Relaxed point defects in Ca3Pd4Bi8 (Pbam)

Each is one defect in a periodic cell, named by the atoms that it adds and removes. Nearby atoms may have rearranged, and its site needn't be the most stable one. Unless it was free, the lattice is the bulk crystal's, which may come from another functional.

One interstitial Zn atom (Bi48Ca18Pd24Zn), relaxed in r2SCAN+rVV10 with the lattice free:
91
Lattice="-10.7726 -0.0136 0 -10.7726 -0.0136 -12.5889 -21.5644 -17.2127 0.0001" pbc="T T T"
Ca -43.029 -17.218 -12.552
Bi -14.806 -0.711 -12.536
Zn -39.991 -16.511 -10.498
Pd -37.383 -15.93 -10.498
Bi -34.515 -15.752 -10.498
Bi -31.245 -14.625 -10.498
Bi -28.129 -13.486 -10.498
Bi -33.639 -12.287 -10.498
Bi -25.831 -11.068 -10.498
Bi -29.1 -10.119 -10.498
Pd -31.898 -10.007 -10.498
Pd -22.108 -7.333 -10.498
Bi -24.885 -7.17 -10.498
Bi -17.379 -6.192 -10.498
Bi -20.45 -5.045 -10.498
Bi -15.014 -3.733 -10.499
Bi -22.776 -2.489 -10.498
Bi -19.491 -1.795 -10.498
Pd -16.685 -1.419 -10.499
Bi -14.806 -0.711 -8.461
Ca -32.256 -17.204 -8.445
Pd -33.137 -14.21 -8.394
Ca -25.46 -13.846 -8.363
Ca -30.852 -12.029 -8.393
Pd -27.721 -11.653 -8.386
Bi -23.006 -9.298 -8.393
Ca -27.019 -8.622 -8.408
Bi -20.216 -7.988 -8.398
Pd -15.451 -5.626 -8.4
Ca -23.137 -5.233 -8.398
Ca -17.705 -3.517 -8.372
Pd -20.871 -3.105 -8.39
Bi -28.297 -16.474 -7.96
Bi -34.392 -15.779 -6.288
Bi -31.161 -14.734 -6.31
Bi -22.756 -12.31 -6.3
Bi -25.793 -11.026 -6.328
Bi -18.311 -10.1 -6.309
Pd -21.114 -9.968 -6.288
Pd -22.09 -7.295 -6.298
Bi -24.88 -7.178 -6.304
Bi -17.36 -6.171 -6.297
Bi -20.424 -4.976 -6.295
Bi -14.979 -3.742 -6.302
Bi -11.964 -2.443 -6.309
Bi -8.684 -1.581 -6.311
Pd -16.61 -1.407 -6.276
Bi -28.114 -13.48 -6.242
Pd -26.373 -15.851 -6.058
Ca -32.225 -17.206 -4.204
Bi -28.398 -16.685 -4.204
Pd -22.293 -14.207 -4.204
Ca -25.318 -13.674 -4.204
Ca -20.046 -12.019 -4.204
Pd -27.672 -11.55 -4.204
Bi -23.004 -9.286 -4.204
Ca -16.253 -8.576 -4.204
Bi -20.206 -7.988 -4.204
Pd -15.435 -5.61 -4.204
Ca -12.357 -5.203 -4.204
Ca -17.708 -3.481 -4.204
Pd -10.093 -3.069 -4.204
Bi -14.716 -0.732 -4.204
Pd -26.373 -15.851 -2.35
Bi -28.114 -13.48 -2.166
Bi -23.62 -15.765 -2.12
Bi -20.389 -14.72 -2.098
Bi -22.756 -12.31 -2.108
Bi -25.793 -11.026 -2.08
Bi -18.311 -10.1 -2.099
Pd -21.114 -9.968 -2.12
Pd -11.318 -7.281 -2.11
Bi -14.107 -7.165 -2.104
Bi -17.36 -6.171 -2.111
Bi -9.651 -4.963 -2.114
Bi -14.979 -3.742 -2.106
Bi -11.964 -2.443 -2.099
Bi -8.684 -1.581 -2.097
Pd -5.837 -1.393 -2.132
Bi -28.297 -16.474 -0.448
Pd -22.365 -14.196 -0.014
Ca -25.46 -13.846 -0.045
Ca -20.08 -12.015 -0.015
Pd -16.949 -11.639 -0.022
Bi -12.233 -9.285 -0.015
Ca -16.246 -8.609 0
Bi -20.216 -7.988 -0.01
Pd -15.451 -5.626 -0.008
Ca -12.364 -5.22 -0.01
Ca -6.932 -3.503 -0.036
Pd -10.099 -3.092 -0.018
